Relaxed point defects in TiSi2 (Cmcm)

Each is one defect in a periodic cell, named by the atoms that it adds and removes. Nearby atoms may have rearranged, and its site needn't be the most stable one. Unless it was free, the lattice is the bulk crystal's, which may come from another functional.

One interstitial B atom (BSi48Ti24), relaxed in r2SCAN with the lattice free:
73
Lattice="-10.5954 0 0 5.2977 6.7729 -7.188 -5.2977 -6.7729 -7.188" pbc="T T T"
Si -1.767 -0.8 -13.485
Ti -10.601 -1.404 -11.686
Ti -7.065 -1.411 -11.701
Ti -3.529 -1.404 -11.686
Si -8.89 0.742 -11.743
Si -5.24 0.742 -11.743
Si -1.767 0.775 -11.701
Ti -7.065 1.387 -10.134
Si -10.589 -3.39 -9.877
Si -7.065 -3.374 -9.884
Si -3.541 -3.39 -9.877
Si -8.849 -0.821 -9.929
Si -5.281 -0.821 -9.929
Si -1.767 -0.782 -9.888
Ti -3.522 1.389 -9.917
Ti -0.013 1.389 -9.917
Si -5.285 3.381 -9.937
Si -1.767 3.382 -9.888
Si 1.75 3.381 -9.937
Si -12.363 -3.393 -8.093
Si -8.821 -3.38 -8.093
Si -5.308 -3.38 -8.093
Ti -10.585 -1.401 -8.093
Ti -7.065 -1.363 -8.093
Ti -3.545 -1.401 -8.093
Si -8.913 0.751 -8.093
Si -5.217 0.751 -8.093
Si -1.767 0.79 -8.093
B -7.065 1.324 -8.093
Si -7.065 3.345 -8.093
Si -3.545 3.348 -8.093
Si 0.011 3.348 -8.093
Ti -5.31 5.312 -8.093
Ti 1.775 5.312 -8.093
Ti -1.767 5.353 -8.093
Ti -12.363 -5.38 -6.298
Ti -8.814 -5.377 -6.321
Ti -5.316 -5.377 -6.321
Si -10.589 -3.39 -6.308
Si -7.065 -3.374 -6.301
Si -3.541 -3.39 -6.308
Si -8.849 -0.821 -6.256
Si -5.281 -0.821 -6.256
Si -1.767 -0.782 -6.297
Ti -3.522 1.389 -6.268
Ti -0.013 1.389 -6.268
Si -1.767 3.382 -6.297
Si -3.544 5.945 -6.319
Si 0.01 5.945 -6.319
Si -5.285 3.381 -6.248
Si 1.75 3.381 -6.248
Ti -7.065 1.387 -6.051
Si -12.363 -3.361 -4.545
Si -8.824 -3.401 -4.508
Si -5.306 -3.401 -4.508
Ti -10.601 -1.404 -4.499
Ti -7.065 -1.411 -4.484
Ti -3.529 -1.404 -4.499
Si -1.767 0.775 -4.484
Si -7.065 3.412 -4.452
Si -3.527 3.372 -4.489
Si -0.008 3.372 -4.489
Si -8.89 0.742 -4.442
Si -5.24 0.742 -4.442
Si -8.842 -0.828 -2.678
Si -5.288 -0.828 -2.678
Si -1.767 -0.8 -2.7
Ti -7.065 1.393 -2.699
Ti -3.516 1.396 -2.676
Ti -0.018 1.396 -2.676
Si -8.837 0.766 -0.905
Si -5.293 0.766 -0.905
Si -1.767 0.764 -0.905
